Relaxed structures from a DFT study of these cases:
- tetrakis(dimethylamido)molybdenum adsorbed on a full inhibitor layer of butanethiol (bound by BuSH → C4H9* + S* + ½ H2; 2.7 per nm²) on bare W(110)
- the reaction [S]* + Mo(NMe2)4 → NMe2* + [S]Mo(NMe2)3* (Mo(NMe2)4 = tetrakis(dimethylamido)molybdenum) at a full inhibitor layer of butanethiol (bound by BuSH → C4H9* + S* + ½ H2; 2.7 per nm²) on bare W(110)
- the reaction Mo(NMe2)4 → C8H23MoN4* + H* (by C-H scission; Mo(NMe2)4 = tetrakis(dimethylamido)molybdenum) at a full inhibitor layer of butanethiol (bound by BuSH → C4H9* + S* + ½ H2; 2.7 per nm²) on bare W(110)
- the reaction Mo(NMe2)4 → Mo(NMe2)3* + NMe2* (Mo(NMe2)4 = tetrakis(dimethylamido)molybdenum) at a full inhibitor layer of butanethiol (bound by BuSH → C4H9* + S* + ½ H2; 2.7 per nm²) on bare W(110)
- tetrakis(dimethylamido)molybdenum adsorbed on a full inhibitor layer of butanethiol (bound by BuSH → C4H9* + S* + ½ H2; 2.7 per nm²), less one molecule per cell, on bare W(110)
- the reaction Mo(NMe2)4 → C8H23MoN4* + H* (by C-H scission; Mo(NMe2)4 = tetrakis(dimethylamido)molybdenum) at a full inhibitor layer of butanethiol (bound by BuSH → C4H9* + S* + ½ H2; 2.7 per nm²), less one molecule per cell, on bare W(110)
- the reaction [S]* + Mo(NMe2)4 → NMe2* + [S]Mo(NMe2)3* (Mo(NMe2)4 = tetrakis(dimethylamido)molybdenum) at a full inhibitor layer of butanethiol (bound by BuSH → C4H9* + S* + ½ H2; 2.7 per nm²), less one molecule per cell, on bare W(110)
- the reaction Mo(NMe2)4 → Mo(NMe2)3* + NMe2* (Mo(NMe2)4 = tetrakis(dimethylamido)molybdenum) at a full inhibitor layer of butanethiol (bound by BuSH → C4H9* + S* + ½ H2; 2.7 per nm²), less one molecule per cell, on bare W(110)

They can include metastable forms and reference structures, such as a clean host or a free molecule. Learned potentials proposed many of the starting structures, and made any amorphous part.

A slab (C20H51MoN4S3W84), relaxed in r2SCAN+rVV10 with the first 42 atoms held:
163
Lattice="12.9382 0 0 -5.9863 11.47 0 0 0 27.5" pbc="T T F"
W 3.862 0.273 6
W 11.586 0.819 6
W 6.373 1.365 6
W 1.159 1.912 6
W 8.883 2.458 6
W 3.669 3.004 6
W -1.545 3.55 6
W 6.179 4.096 6
W 0.965 4.643 6
W 8.69 5.189 6
W 3.476 5.735 6
W -1.738 6.281 6
W 5.986 6.827 6
W 0.772 7.374 6
W 8.497 7.92 6
W 3.283 8.466 6
W -1.931 9.012 6
W 5.793 9.558 6
W 0.579 10.104 6
W -4.635 10.651 6
W 3.09 11.197 6
W 0 0 8.235
W 7.724 0.546 8.235
W 2.51 1.092 8.235
W 10.235 1.639 8.235
W 5.021 2.185 8.235
W -0.193 2.731 8.235
W 7.531 3.277 8.235
W 2.317 3.823 8.235
W 10.042 4.37 8.235
W 4.828 4.916 8.235
W -0.386 5.462 8.235
W 7.338 6.008 8.235
W 2.124 6.554 8.235
W -3.09 7.101 8.235
W 4.635 7.647 8.235
W -0.579 8.193 8.235
W 7.145 8.739 8.235
W 1.931 9.285 8.235
W -3.283 9.832 8.235
W 4.441 10.378 8.235
W -0.772 10.924 8.235
W 3.897 0.263 10.403
W 1.157 1.888 10.441
W 5.98 6.84 10.446
W 11.592 0.825 10.501
W 6.39 1.37 10.505
W 8.872 2.47 10.505
W 3.659 3 10.454
W -1.578 3.546 10.459
W 6.169 4.101 10.482
W 0.955 4.628 10.493
W 8.653 5.177 10.498
W 3.47 5.736 10.477
W -1.75 6.264 10.484
W 0.778 7.369 10.474
W 8.496 7.908 10.46
W 3.282 8.467 10.467
W -1.909 9.024 10.464
W 5.805 9.556 10.485
W 0.602 10.104 10.466
W -4.642 10.639 10.483
W 3.101 11.211 10.481
W 2.568 1.061 12.557
W 4.977 2.193 12.644
W -0.294 2.744 12.645
W 2.336 3.782 12.618
W 4.841 4.901 12.594
W 7.291 6.03 12.621
W -3.062 7.18 12.613
W 4.63 7.684 12.637
W -0.581 8.17 12.633
W 1.958 9.251 12.612
W -3.267 9.825 12.576
W 4.415 10.442 12.625
W 7.703 0.504 12.703
W 9.975 4.313 12.721
W -0.387 5.519 12.652
W 2.139 6.5 12.734
W 7.089 8.781 12.741
W -5.899 11.468 12.711
W 10.207 1.605 12.75
W -0.758 10.966 12.76
W 7.423 3.151 12.985
S 1.239 1.922 14.312
S -1.217 4.144 14.427
S 8.961 5.891 14.357
C 2.989 7.718 14.43
C 10.079 0.294 14.648
H 1.958 5.717 14.576
H 4.092 7.878 14.659
H -1.109 8.446 14.744
H -3.027 9.755 14.67
H 4.243 10.634 14.672
H 2.528 8.672 14.776
C 7.001 9.756 14.77
Mo 6.092 1.131 14.936
N -1.064 10.576 14.858
H -5.566 10.807 14.858
H 3.056 0.063 15.119
H 9.066 0.346 15.06
N 7.233 3.137 15.125
H 3.727 3.459 15.137
H 0.507 9.194 15.1
H 5.958 9.819 15.082
H 5.536 4.403 15.19
C 2.488 6.532 15.235
C -2.465 10.562 15.238
H 12.089 0.749 15.289
C -0.553 9.285 15.277
H -4.345 8.428 15.537
H 3.347 5.965 15.606
C 11.076 0.883 15.656
H 10.952 1.968 15.712
H 9.16 3.851 15.672
H 8.949 2.097 15.78
C 6.44 4.198 15.762
H 7.022 5.118 15.823
H 6.41 7.257 15.751
C 8.469 3.051 15.931
H 0.542 7.127 15.89
C 7.707 8.958 15.899
H 1.901 10.194 15.864
N 4.544 1.787 16.123
C 3.703 2.96 16.111
H 2.661 2.697 16.329
C 1.474 6.785 16.343
H -0.764 9.07 16.335
H -2.61 10.213 16.269
H 0.854 4.717 16.506
C 6.766 7.94 16.533
N 7.117 0.528 16.604
H -4.89 9.646 16.686
H 6.158 3.902 16.779
C 1.667 10.671 16.814
H 4.011 3.682 16.886
H 5.878 8.46 16.915
H 8.234 3.161 16.99
H 1.846 7.589 16.989
H 5.004 10.696 17.039
C 11.016 0.322 17.074
C 1.211 5.524 17.153
H 3.135 0.796 17.345
C 4.204 1.054 17.337
H 8.3 6.61 17.29
H 4.784 0.139 17.431
H 0.212 0.45 17.424
H 0.968 10.028 17.373
H 2.594 10.711 17.397
H 10.092 0.642 17.565
H 2.12 5.18 17.653
C 7.429 7.159 17.658
H 6.617 2.158 17.847
C 12.218 0.788 17.887
C 7.142 1.206 17.887
H -0.682 1.88 17.932
H 0.449 5.697 17.915
H 6.743 6.436 18.105
H 8.17 1.388 18.229
H 4.378 1.671 18.23
H 7.769 7.83 18.452
H 6.663 0.586 18.658
H 12.191 0.407 18.91

A slab (C12H27S3W84), relaxed in r2SCAN+rVV10 with the first 42 atoms held:
126
Lattice="12.9382 0 0 -5.9863 11.47 0 0 0 25" pbc="T T F"
W 3.862 0.273 6
W 11.586 0.819 6
W 6.373 1.365 6
W 1.159 1.912 6
W 8.883 2.458 6
W 3.669 3.004 6
W -1.545 3.55 6
W 6.179 4.096 6
W 0.965 4.643 6
W 8.69 5.189 6
W 3.476 5.735 6
W -1.738 6.281 6
W 5.986 6.827 6
W 0.772 7.374 6
W 8.497 7.92 6
W 3.283 8.466 6
W -1.931 9.012 6
W 5.793 9.558 6
W 0.579 10.104 6
W -4.635 10.651 6
W 3.09 11.197 6
W 0 0 8.235
W 7.724 0.546 8.235
W 2.51 1.092 8.235
W 10.235 1.639 8.235
W 5.021 2.185 8.235
W -0.193 2.731 8.235
W 7.531 3.277 8.235
W 2.317 3.823 8.235
W 10.042 4.37 8.235
W 4.828 4.916 8.235
W -0.386 5.462 8.235
W 7.338 6.008 8.235
W 2.124 6.554 8.235
W -3.09 7.101 8.235
W 4.635 7.647 8.235
W -0.579 8.193 8.235
W 7.145 8.739 8.235
W 1.931 9.285 8.235
W -3.283 9.832 8.235
W 4.441 10.378 8.235
W -0.772 10.924 8.235
W 3.887 0.251 10.444
W 5.967 6.86 10.436
W 11.595 0.828 10.484
W 6.376 1.381 10.472
W 1.178 1.888 10.466
W 8.876 2.469 10.502
W 3.672 2.99 10.476
W -1.541 3.538 10.453
W 6.176 4.107 10.48
W 0.963 4.624 10.498
W 8.666 5.194 10.458
W 3.472 5.737 10.474
W -1.761 6.258 10.496
W 0.768 7.369 10.48
W 8.489 7.908 10.488
W 3.271 8.463 10.467
W -1.935 8.99 10.472
W 5.796 9.564 10.474
W 0.582 10.114 10.468
W -4.63 10.639 10.489
W 3.089 11.204 10.478
W 2.568 1.027 12.637
W 5.071 2.189 12.616
W 2.384 3.82 12.645
W 4.827 4.896 12.613
W 7.263 6.041 12.593
W 4.583 7.669 12.642
W -0.619 8.16 12.628
W 1.898 9.235 12.642
W -3.24 9.8 12.606
W 4.389 10.417 12.609
W -0.741 10.914 12.608
W 7.745 0.55 12.684
W 10.216 1.596 12.694
W -0.219 2.672 12.692
W 7.528 3.282 12.699
W 10.056 4.296 12.672
W -0.386 5.504 12.664
W 2.106 6.519 12.738
W -3.108 7.098 12.676
W -5.94 11.418 12.686
W 7.106 8.779 12.755
C 9.463 0.379 14.437
S 1.57 2.322 14.389
S -1.205 4.079 14.427
S 8.704 5.413 14.376
C 2.893 7.823 14.393
H 1.715 5.918 14.637
H 7.199 8.004 14.6
H 3.83 10.78 14.618
H 8.349 0.247 14.664
H 3.993 7.935 14.657
H 2.454 8.822 14.691
C 6.791 10.235 14.67
H -5.496 11.066 15
H 5.789 10.408 15.066
C 2.273 6.737 15.255
C 7.31 8.938 15.273
H 11.099 1.283 15.531
H -4.553 8.989 15.46
C 10.01 1.192 15.625
H 9.609 2.21 15.58
H 3.058 6.148 15.736
H 0.426 7.722 15.695
C 1.23 7.227 16.252
H 5.486 8.437 16.291
H 0.209 5.333 16.484
C 6.554 8.503 16.53
H 6.878 7.495 16.808
H 1.699 7.993 16.882
C 9.673 0.578 16.984
H 4.037 11.009 17.008
H 8.584 0.543 17.102
C 0.675 6.099 17.107
H 6.448 10.478 17.43
H 1.467 5.623 17.691
C 6.78 9.469 17.686
H -0.082 6.466 17.802
H 7.84 9.524 17.944
H 11.394 1.367 18.035
C 10.305 1.369 18.122
H 9.977 2.412 18.1
H 6.233 9.15 18.575
H 10.044 0.953 19.096

A slab (C20H51MoN4S3W84), relaxed in r2SCAN+rVV10 with the first 42 atoms held:
163
Lattice="12.9382 0 0 -5.9863 11.47 0 0 0 27.5" pbc="T T F"
W 3.862 0.273 6
W 11.586 0.819 6
W 6.373 1.365 6
W 1.159 1.912 6
W 8.883 2.458 6
W 3.669 3.004 6
W -1.545 3.55 6
W 6.179 4.096 6
W 0.965 4.643 6
W 8.69 5.189 6
W 3.476 5.735 6
W -1.738 6.281 6
W 5.986 6.827 6
W 0.772 7.374 6
W 8.497 7.92 6
W 3.283 8.466 6
W -1.931 9.012 6
W 5.793 9.558 6
W 0.579 10.104 6
W -4.635 10.651 6
W 3.09 11.197 6
W 0 0 8.235
W 7.724 0.546 8.235
W 2.51 1.092 8.235
W 10.235 1.639 8.235
W 5.021 2.185 8.235
W -0.193 2.731 8.235
W 7.531 3.277 8.235
W 2.317 3.823 8.235
W 10.042 4.37 8.235
W 4.828 4.916 8.235
W -0.386 5.462 8.235
W 7.338 6.008 8.235
W 2.124 6.554 8.235
W -3.09 7.101 8.235
W 4.635 7.647 8.235
W -0.579 8.193 8.235
W 7.145 8.739 8.235
W 1.931 9.285 8.235
W -3.283 9.832 8.235
W 4.441 10.378 8.235
W -0.772 10.924 8.235
W 3.901 0.251 10.435
W 3.651 3.006 10.446
W 5.981 6.836 10.45
W 11.589 0.828 10.496
W 6.397 1.362 10.507
W 1.157 1.884 10.451
W 8.871 2.47 10.514
W -1.572 3.544 10.455
W 6.162 4.096 10.498
W 0.958 4.627 10.494
W 8.656 5.181 10.491
W 3.472 5.738 10.48
W -1.746 6.255 10.462
W 0.788 7.369 10.469
W 8.495 7.918 10.452
W 3.286 8.467 10.46
W -1.916 9.025 10.455
W 5.809 9.56 10.48
W 0.592 10.117 10.478
W -4.645 10.643 10.481
W 3.091 11.213 10.487
W 2.558 1.062 12.566
W 2.336 3.788 12.619
W 4.827 4.884 12.615
W -0.376 5.503 12.639
W 7.285 6.04 12.625
W -3.057 7.177 12.566
W 4.62 7.671 12.627
W -0.557 8.164 12.58
W 1.939 9.254 12.625
W 4.404 10.443 12.593
W 0.079 0.001 12.728
W 7.697 0.534 12.729
W 10.199 1.624 12.727
W 5.004 2.145 12.659
W -0.298 2.735 12.655
W 9.987 4.332 12.724
W 2.136 6.512 12.734
W 7.116 8.802 12.715
W -3.21 9.804 12.66
W -0.764 10.926 12.788
W 7.44 3.233 12.916
S 1.228 1.9 14.341
S 8.999 5.942 14.343
S -1.214 4.142 14.433
C 2.967 7.824 14.381
N -1.992 10.054 14.462
C 9.854 0.313 14.566
H -1.133 8.013 14.563
H 4.071 7.965 14.628
H 4.062 10.657 14.594
H 1.835 5.907 14.68
H 2.516 8.81 14.682
C 6.832 9.838 14.699
H 7.087 10.933 14.786
H 8.815 0.313 14.947
H 5.776 9.81 14.976
Mo 5.872 1.902 15.056
H 3.857 4.202 15.094
H 3.329 0.466 15.152
N 7.246 3.474 15.157
H 5.835 5.069 15.226
C -1.617 8.822 15.165
H 11.818 0.791 15.316
C 2.416 6.723 15.269
H 0.821 10.212 15.271
H -4.423 8.715 15.536
C -2.435 10.946 15.539
H -2.493 8.312 15.58
C 10.789 0.881 15.656
H 3.246 6.162 15.695
H 10.643 1.955 15.779
H 8.736 2.122 15.757
H 9.231 3.821 15.789
C 6.618 4.622 15.84
H 6.454 7.341 15.792
H 0.662 7.764 15.855
C 7.577 9.165 15.872
C 8.413 3.125 15.987
H 7.367 5.388 16.029
H -0.927 9.042 15.981
H -3.324 10.55 16.034
H 2.565 3.579 16.125
C 3.648 3.754 16.07
N 4.39 2.528 16.25
N 6.611 0.547 16.305
C 1.45 7.191 16.345
C 1.006 10.627 16.264
H -1.643 11.032 16.285
H 0.321 5.35 16.495
C 6.73 8.091 16.542
H 2.07 10.494 16.509
H -5.107 9.91 16.638
H 6.203 4.307 16.804
H 3.908 4.48 16.857
H 5.791 8.539 16.891
H 4.76 10.581 16.881
C 10.671 0.197 17.015
H 1.988 7.884 17.003
H 0.446 10.053 17.018
H 8.162 3.188 17.051
C 0.851 6.047 17.149
H 2.775 1.619 17.254
H 9.682 0.382 17.445
C 3.835 1.863 17.418
H 8.386 6.975 17.383
H -0.193 0.498 17.554
H 4.362 0.95 17.665
C 6.83 1.034 17.666
H 1.625 5.491 17.682
C 7.457 7.447 17.715
H 6.471 2.055 17.79
H 7.894 1.009 17.927
H 0.137 6.417 17.888
C 11.752 0.679 17.973
H 11.666 1.755 18.149
H 6.848 6.682 18.201
H 3.88 2.533 18.289
H 6.307 0.395 18.39
H 7.717 8.195 18.469
H 11.693 0.171 18.938

A slab (C12H27S3W84), relaxed in r2SCAN+rVV10 with the first 42 atoms held:
126
Lattice="12.9382 0 0 -5.9863 11.47 0 0 0 25" pbc="T T F"
W 3.862 0.273 6
W 11.586 0.819 6
W 6.373 1.365 6
W 1.159 1.912 6
W 8.883 2.458 6
W 3.669 3.004 6
W -1.545 3.55 6
W 6.179 4.096 6
W 0.965 4.643 6
W 8.69 5.189 6
W 3.476 5.735 6
W -1.738 6.281 6
W 5.986 6.827 6
W 0.772 7.374 6
W 8.497 7.92 6
W 3.283 8.466 6
W -1.931 9.012 6
W 5.793 9.558 6
W 0.579 10.104 6
W -4.635 10.651 6
W 3.09 11.197 6
W 0 0 8.235
W 7.724 0.546 8.235
W 2.51 1.092 8.235
W 10.235 1.639 8.235
W 5.021 2.185 8.235
W -0.193 2.731 8.235
W 7.531 3.277 8.235
W 2.317 3.823 8.235
W 10.042 4.37 8.235
W 4.828 4.916 8.235
W -0.386 5.462 8.235
W 7.338 6.008 8.235
W 2.124 6.554 8.235
W -3.09 7.101 8.235
W 4.635 7.647 8.235
W -0.579 8.193 8.235
W 7.145 8.739 8.235
W 1.931 9.285 8.235
W -3.283 9.832 8.235
W 4.441 10.378 8.235
W -0.772 10.924 8.235
W -1.544 3.545 10.418
W 5.973 6.84 10.431
W 3.878 0.247 10.451
W 11.589 0.823 10.479
W 6.379 1.374 10.465
W 1.167 1.901 10.473
W 8.876 2.457 10.486
W 3.671 2.994 10.474
W 6.179 4.107 10.484
W 0.974 4.632 10.47
W 8.682 5.202 10.482
W 3.472 5.733 10.484
W -1.747 6.28 10.501
W 0.774 7.366 10.493
W 8.487 7.925 10.484
W 3.274 8.466 10.476
W -1.946 8.989 10.49
W 5.8 9.569 10.473
W 0.58 10.112 10.463
W -4.631 10.658 10.494
W 3.095 11.203 10.483
W 2.608 1.086 12.624
W 5.065 2.19 12.622
W -0.237 2.77 12.613
W 10.062 4.298 12.608
W 4.811 4.88 12.615
W 4.629 7.677 12.646
W 7.124 8.717 12.631
W 4.46 10.434 12.634
W -0.748 10.926 12.59
W 0.049 0.012 12.707
W 7.761 0.529 12.671
W 10.243 1.636 12.714
W 7.511 3.29 12.686
W 2.345 3.814 12.659
W -0.42 5.452 12.658
W 7.267 6.056 12.65
W 2.136 6.527 12.725
W -3.136 7.08 12.734
W -0.573 8.242 12.663
W 1.914 9.219 12.652
W -3.31 9.819 12.745
C 9.445 0.364 14.414
S 1.324 2.17 14.358
S 8.525 4.904 14.366
S -1.382 6.852 14.425
C 2.966 7.812 14.39
C -5.027 9.973 14.399
H 10.565 2.302 14.616
H 8.358 0.214 14.693
H 1.723 5.961 14.656
H 4.058 7.947 14.669
H 2.506 8.806 14.686
H -2.752 9.96 14.666
H -5.669 10.86 14.695
H 3.94 10.859 14.722
H 7.293 9.11 14.769
C 10.019 1.502 15.248
C -3.753 10.043 15.242
C 2.373 6.712 15.257
H 3.175 6.072 15.632
H 9.2 2.09 15.671
H -3.658 11.048 15.664
H 11.845 0.549 15.822
H -3.752 7.992 15.869
H 0.694 7.841 15.959
C 11.04 1.114 16.305
H -0.857 3.008 16.291
C -3.66 8.98 16.33
C 1.465 7.189 16.381
H -1.499 8.988 16.447
H 0.234 5.411 16.457
H 10.56 0.438 17.022
C 11.607 2.337 17.011
H -4.519 9.104 16.998
C 0.83 6.029 17.133
H 2.067 7.804 17.06
C -2.36 9.084 17.113
H 10.819 2.896 17.52
H 1.591 5.39 17.587
H -2.285 10.047 17.624
H -0.579 2.058 17.751
H 0.17 6.386 17.925
H -2.29 8.296 17.864

A slab (C20H51MoN4S3W84), relaxed in r2SCAN+rVV10 with the first 42 atoms held:
163
Lattice="12.9382 0 0 -5.9863 11.47 0 0 0 27.5" pbc="T T F"
W 3.862 0.273 6
W 11.586 0.819 6
W 6.373 1.365 6
W 1.159 1.912 6
W 8.883 2.458 6
W 3.669 3.004 6
W -1.545 3.55 6
W 6.179 4.096 6
W 0.965 4.643 6
W 8.69 5.189 6
W 3.476 5.735 6
W -1.738 6.281 6
W 5.986 6.827 6
W 0.772 7.374 6
W 8.497 7.92 6
W 3.283 8.466 6
W -1.931 9.012 6
W 5.793 9.558 6
W 0.579 10.104 6
W -4.635 10.651 6
W 3.09 11.197 6
W 0 0 8.235
W 7.724 0.546 8.235
W 2.51 1.092 8.235
W 10.235 1.639 8.235
W 5.021 2.185 8.235
W -0.193 2.731 8.235
W 7.531 3.277 8.235
W 2.317 3.823 8.235
W 10.042 4.37 8.235
W 4.828 4.916 8.235
W -0.386 5.462 8.235
W 7.338 6.008 8.235
W 2.124 6.554 8.235
W -3.09 7.101 8.235
W 4.635 7.647 8.235
W -0.579 8.193 8.235
W 7.145 8.739 8.235
W 1.931 9.285 8.235
W -3.283 9.832 8.235
W 4.441 10.378 8.235
W -0.772 10.924 8.235
W -1.544 3.547 10.404
W 5.966 6.837 10.431
W 3.891 0.265 10.467
W 11.594 0.822 10.477
W 6.381 1.375 10.476
W 1.17 1.896 10.471
W 8.877 2.456 10.479
W 3.671 2.997 10.484
W 6.169 4.09 10.496
W 0.972 4.634 10.473
W 8.678 5.206 10.472
W 3.466 5.727 10.484
W -1.751 6.284 10.502
W 0.771 7.364 10.486
W 8.486 7.923 10.489
W 3.275 8.462 10.469
W -1.953 8.993 10.492
W 5.801 9.572 10.473
W 0.581 10.116 10.453
W -4.627 10.656 10.499
W 3.098 11.2 10.473
W 2.607 1.074 12.614
W -0.258 2.788 12.595
W 10.066 4.293 12.586
W 4.787 4.88 12.615
W 7.246 6.049 12.644
W -0.571 8.231 12.649
W 7.106 8.712 12.623
W 1.924 9.222 12.625
W 4.472 10.436 12.632
W -0.751 10.888 12.593
W 0.056 0.025 12.728
W 7.792 0.491 12.662
W 10.249 1.642 12.699
W 7.522 3.316 12.667
W 2.327 3.805 12.66
W -0.433 5.457 12.666
W 2.126 6.526 12.723
W 4.619 7.686 12.65
W -3.321 9.812 12.738
W 5.056 2.196 12.826
W -3.142 7.047 12.753
H 6.858 1.925 13.753
S 1.21 2.045 14.333
S 8.617 5.026 14.35
C 9.472 0.37 14.421
C 2.873 7.862 14.378
C -5.066 9.936 14.382
S -1.346 6.886 14.45
H 10.516 2.349 14.604
H 1.71 5.936 14.592
H 2.431 8.882 14.63
H 8.387 0.201 14.695
H 3.954 7.962 14.697
H 7.211 9.078 14.708
H -0.045 10.833 14.7
H 7.236 10.824 14.693
H 3.982 10.877 14.737
H -2.843 9.751 14.753
C 4.704 1.841 15.097
C 10.013 1.531 15.243
C 2.192 6.799 15.217
H 3.691 1.451 15.266
C -3.836 9.935 15.29
H 4.73 2.906 15.4
H 3.967 5.7 15.608
H 9.172 2.089 15.669
H 1.303 7.212 15.704
H -3.709 10.933 15.722
C -0.396 11.14 15.72
H 11.889 0.671 15.797
N 5.681 1.096 15.872
H 6.197 4.37 15.891
H -4.019 7.89 15.914
H -1.408 10.756 15.872
H 2.06 4.185 16.171
C 3.11 6.072 16.182
C 11.061 1.191 16.291
H -0.916 3.131 16.277
C -3.921 8.873 16.387
H 0.289 10.63 16.403
H -1.811 8.631 16.818
H 2.411 1.872 16.855
C 6.308 4.739 16.913
C 2.418 4.924 16.895
H 3.502 6.799 16.904
H 8.089 9.053 16.944
H 10.629 0.487 17.012
C 11.575 2.438 16.996
H 5.769 5.692 16.999
H 7.376 4.951 17.069
C -2.735 8.888 17.34
H 10.762 2.966 17.502
H 1.553 5.272 17.466
Mo 5.367 1.908 17.595
H 3.102 4.416 17.579
H -0.604 2.19 17.739
H 8.506 0.317 17.776
H -2.607 9.875 17.796
C 2.353 1.613 17.912
N 5.833 3.771 17.876
H 1.777 0.678 18
H 8.226 2.06 17.952
H -2.875 8.159 18.141
C 8.059 1.088 18.42
H 1.779 2.401 18.422
N 3.677 1.458 18.488
N 6.636 0.851 18.599
H 0.949 10.241 18.767
C 5.911 4.253 19.241
H -0.646 10.809 19.278
C 0.414 11.056 19.275
H 8.591 1.069 19.381
H 5.302 5.158 19.373
H 6.947 4.498 19.519
C 3.569 1.17 19.909
H 5.545 3.497 19.941
H 3.064 0.208 20.086
H 0.775 11.084 20.313
H 4.552 1.13 20.377
H 2.977 1.942 20.422

A slab (C20H51MoN4S3W84), relaxed in r2SCAN+rVV10 with the first 42 atoms held:
163
Lattice="12.9382 0 0 -5.9863 11.47 0 0 0 27.5" pbc="T T F"
W 3.862 0.273 6
W 11.586 0.819 6
W 6.373 1.365 6
W 1.159 1.912 6
W 8.883 2.458 6
W 3.669 3.004 6
W -1.545 3.55 6
W 6.179 4.096 6
W 0.965 4.643 6
W 8.69 5.189 6
W 3.476 5.735 6
W -1.738 6.281 6
W 5.986 6.827 6
W 0.772 7.374 6
W 8.497 7.92 6
W 3.283 8.466 6
W -1.931 9.012 6
W 5.793 9.558 6
W 0.579 10.104 6
W -4.635 10.651 6
W 3.09 11.197 6
W 0 0 8.235
W 7.724 0.546 8.235
W 2.51 1.092 8.235
W 10.235 1.639 8.235
W 5.021 2.185 8.235
W -0.193 2.731 8.235
W 7.531 3.277 8.235
W 2.317 3.823 8.235
W 10.042 4.37 8.235
W 4.828 4.916 8.235
W -0.386 5.462 8.235
W 7.338 6.008 8.235
W 2.124 6.554 8.235
W -3.09 7.101 8.235
W 4.635 7.647 8.235
W -0.579 8.193 8.235
W 7.145 8.739 8.235
W 1.931 9.285 8.235
W -3.283 9.832 8.235
W 4.441 10.378 8.235
W -0.772 10.924 8.235
W -1.547 3.546 10.399
W 5.967 6.839 10.43
W 3.887 0.265 10.476
W 11.594 0.822 10.478
W 6.382 1.375 10.476
W 1.171 1.895 10.477
W 8.876 2.455 10.478
W 3.672 2.992 10.489
W 6.172 4.092 10.492
W 0.973 4.632 10.469
W 8.678 5.205 10.473
W 3.467 5.727 10.48
W -1.751 6.284 10.499
W 0.771 7.366 10.483
W 8.487 7.923 10.489
W 3.275 8.462 10.468
W -1.953 8.995 10.495
W 5.801 9.572 10.472
W 0.579 10.115 10.455
W -4.625 10.66 10.508
W 3.097 11.199 10.472
W -0.261 2.784 12.591
W 10.061 4.288 12.581
W 4.791 4.884 12.611
W 7.244 6.05 12.642
W -0.568 8.229 12.648
W 7.103 8.713 12.625
W 1.927 9.221 12.627
W 4.47 10.432 12.629
W -0.747 10.879 12.602
W 0.062 0.024 12.727
W 7.791 0.49 12.66
W 2.625 1.069 12.66
W 10.251 1.639 12.695
W 7.518 3.315 12.675
W 2.324 3.808 12.652
W -0.433 5.456 12.653
W 2.128 6.523 12.72
W 4.619 7.683 12.652
W -3.319 9.804 12.744
W 5.058 2.193 12.798
W -3.144 7.044 12.752
H 6.827 1.939 13.774
S 1.2 2.12 14.345
S 8.634 5.054 14.346
C 9.476 0.368 14.416
S -1.339 6.867 14.437
C 2.867 7.852 14.374
C -5.08 9.928 14.39
H 10.578 2.31 14.626
H 1.75 5.896 14.574
H 2.433 8.874 14.633
H 8.392 0.193 14.689
H 3.952 7.943 14.687
H 7.173 9.082 14.701
H 7.245 10.829 14.706
H 3.983 10.871 14.727
H 0.013 10.958 14.72
H -2.864 9.696 14.752
C 4.469 1.747 14.969
H 3.476 1.278 15.086
C 10.022 1.52 15.25
C 2.176 6.787 15.203
H 4.336 2.801 15.275
C -3.854 9.869 15.299
H 9.187 2.107 15.646
H 1.261 7.194 15.642
H 3.951 5.718 15.746
H -1.437 10.625 15.73
C -0.482 11.15 15.709
H 8.813 7.806 15.811
H -3.707 10.842 15.781
H 11.863 0.631 15.88
N 5.372 1.098 15.92
H 6.498 3.954 15.882
C 3.057 6.112 16.244
C 11.008 1.138 16.342
C -3.949 8.751 16.337
H 0.185 10.694 16.447
H -0.941 3.06 16.465
H -1.841 8.365 16.636
H 2.52 5.253 16.655
H 6.169 5.479 16.712
C 6.536 4.451 16.853
H 8.098 8.944 16.947
H 10.532 0.41 17.009
H 7.959 0.783 17.038
H 4.026 7.916 16.978
C 11.479 2.357 17.123
H 7.588 4.521 17.168
C -2.719 8.635 17.224
H 1.7 1.815 17.449
H 2.804 3.194 17.446
C 3.436 7.078 17.359
H 10.631 2.884 17.57
Mo 5.299 1.85 17.687
H -2.509 9.576 17.737
N 5.728 3.735 17.818
H 2.543 7.487 17.841
H -0.774 2.077 17.925
H -2.861 7.862 17.982
C 7.972 0.619 18.116
C 2.439 2.361 18.051
H 4.029 6.578 18.126
H 2.275 11.044 18.301
N 3.548 1.508 18.451
H 8.751 1.258 18.555
N 6.661 0.903 18.678
H -3.667 11.276 18.718
H 1.924 2.776 18.929
C 5.755 4.328 19.143
H 5.359 5.351 19.128
C 3.1 0.379 19.24
H 6.777 4.377 19.545
H -2.054 11.178 19.453
H 5.139 3.745 19.834
C 6.647 0.716 20.118
H 2.671 0.714 20.196
H 0.87 11.139 20.378
H 5.671 0.98 20.526
H 7.409 1.334 20.613
